Relaxed point defects in Ba3Ta4O12F2 (R-3m)

Each is one defect in a periodic cell, named by the atoms that it adds and removes. Nearby atoms may have rearranged, and its site needn't be the most stable one. Unless it was free, the lattice is the bulk crystal's, which may come from another functional.

F in place of one O atom (Ba24F17O95Ta32, charge +1), relaxed in r2SCAN:
168
Lattice="-7.6329 4.4069 12.2108 -7.6329 -4.4069 -12.2108 0 -8.8138 12.2108" pbc="T T T"
F -7.646 -4.386 -10.306
O -7.643 -5.97 -6.484
O -9.002 -3.617 -6.478
O -6.287 -3.618 -6.475
Ta -5.74 -5.503 -6.103
F -7.63 -8.82 -4.158
O -9.066 -5.226 -4.173
O -6.22 -5.227 -4.174
O -7.643 -2.758 -4.169
F -11.4 -2.219 -4.196
F -3.8 -2.216 -4.164
Ta -7.643 -4.403 -3.052
Ba -5.719 -1.106 -3.06
Ba -5.724 -7.706 -3.041
Ba -3.826 -4.422 -3.045
O -7.64 -6.047 -1.92
O -9.069 -3.579 -1.922
O -6.217 -3.583 -1.924
O -7.631 -10.388 -0.358
O -8.988 -8.032 -0.375
O -6.27 -8.03 -0.359
O -3.823 -3.774 -0.373
O -11.475 -3.745 -0.385
O -12.887 -1.405 -0.399
O -10.138 -1.407 -0.371
O -5.177 -1.418 -0.376
O -2.46 -1.413 -0.373
Ta -5.744 -9.901 0.01
Ta -7.645 -6.601 0.007
Ta -9.544 -3.304 0.004
Ta -5.735 -3.299 0.001
Ta -1.93 -3.292 -0.004
Ta -11.596 -0.106 -0.027
O -9.012 -5.184 0.376
O -6.294 -5.181 0.382
O -7.651 -2.826 0.371
O -9.07 -9.627 1.933
O -6.216 -9.632 1.937
O -7.648 -7.163 1.932
F -11.499 -6.583 1.943
F -3.84 -6.616 1.904
O -12.885 -3.018 1.913
O -10.04 -3.02 1.927
O -5.254 -3.018 1.926
O -2.404 -3.019 1.923
O -11.47 -0.551 1.914
O -3.83 -0.552 1.927
F -7.698 0.04 1.909
Ba -1.936 -5.509 3.042
Ba -7.645 -2.175 3.039
Ba -0.015 -2.181 3.044
Ba -5.747 -12.112 3.065
Ta -7.646 -8.806 3.063
Ba -3.833 -8.802 3.069
Ba -9.56 -5.506 3.059
Ba -5.738 -5.501 3.06
Ta -11.462 -2.202 3.056
Ta -3.828 -2.197 3.056
O -7.647 -10.45 4.183
O -9.068 -7.985 4.187
O -6.223 -7.984 4.184
F -7.654 -4.379 4.158
O -11.467 -3.839 4.177
O -3.827 -3.84 4.176
O -12.885 -1.378 4.174
O -10.042 -1.368 4.166
O -5.253 -1.374 4.173
O -2.404 -1.376 4.177
O -11.463 -8.17 5.737
O -3.827 -8.17 5.736
O -12.823 -5.817 5.736
O -10.105 -5.819 5.737
O -5.185 -5.82 5.732
O -2.468 -5.82 5.727
O -7.648 -1.559 5.724
O -9.008 0.794 5.715
O -6.291 0.792 5.724
Ta -7.646 -11.011 6.113
Ta -9.549 -7.707 6.117
Ta -5.737 -7.703 6.114
Ta -1.92 -7.701 6.108
Ta -11.462 -4.402 6.11
Ta -3.826 -4.4 6.107
Ta -9.554 -1.092 6.095
Ta -5.734 -1.097 6.102
Ta -1.919 -1.097 6.107
O -9.003 -9.59 6.494
O -6.288 -9.591 6.487
O -7.646 -7.24 6.495
O -12.815 -2.984 6.489
O -10.099 -2.982 6.469
O -5.186 -2.98 6.481
O -2.47 -2.981 6.487
O -11.459 -0.632 6.479
O -3.829 -0.63 6.482
O -12.876 -7.429 8.043
O -5.25 -7.427 8.042
O -2.4 -7.424 8.038
O -11.453 -4.966 8.043
O -3.824 -4.961 8.038
F -7.599 -4.453 8.02
O -9.066 -0.818 8.027
O -6.222 -0.815 8.032
O -7.641 1.649 8.027
O -10.037 -7.426 8.052
Ba -9.509 -3.312 9.082
Ta -7.648 0.009 9.146
Ba -9.533 -9.903 9.18
Ba -1.903 -9.901 9.164
Ta -11.46 -6.604 9.168
Ba -7.641 -6.632 9.187
Ta -3.825 -6.603 9.159
Ba -0.005 -6.618 9.172
Ba -5.725 -3.301 9.157
Ba -1.913 -3.303 9.16
Ba -3.821 -0.007 9.16
F -7.617 -8.831 10.329
O -11.461 -8.25 10.309
O -3.822 -8.249 10.287
O -12.879 -5.785 10.3
O -10.036 -5.78 10.31
O -5.252 -5.782 10.289
O -2.399 -5.785 10.292
F -11.399 -2.243 10.268
F -3.824 -2.204 10.309
O -7.635 -1.634 10.286
O -9.066 0.827 10.282
O -6.219 0.818 10.286
O -7.668 -5.943 11.841
O -9.044 -3.561 11.812
O -6.311 -3.615 11.827
Ta -3.827 -8.808 12.212
Ta -5.723 -5.505 12.216
Ta -1.918 -5.504 12.218
Ta -9.52 -5.33 12.184
Ta -7.602 -2.156 12.214
Ta -5.75 1.051 12.214
O -12.781 -7.397 12.605
F -10.041 -7.425 12.604
O -5.194 -7.385 12.582
O -2.476 -7.383 12.594
O -11.435 -5.069 12.607
O -3.833 -5.028 12.588
O -8.974 -0.775 12.591
O -6.242 -0.803 12.6
O -7.632 1.549 12.592
O -9.075 -5.215 14.126
O -6.221 -5.219 14.138
O -7.646 -2.756 14.124
Ba -9.578 -7.69 15.296
Ba -5.754 -7.714 15.251
Ba -1.924 -7.704 15.273
Ta -7.641 -4.396 15.267
Ba -3.828 -4.392 15.27
Ba -5.757 -1.083 15.318
F -11.483 -6.595 16.411
F -3.851 -6.603 16.376
O -7.653 -6.043 16.377
O -9.065 -3.577 16.386
O -6.225 -3.573 16.388
F -7.681 0.026 16.391
Ta -7.648 -6.604 18.306
Ta -5.735 -3.297 18.321
O -8.999 -5.184 18.69
O -6.283 -5.187 18.68
O -7.64 -2.835 18.701
Ba -5.704 -5.534 21.292
F -7.575 -4.436 22.48
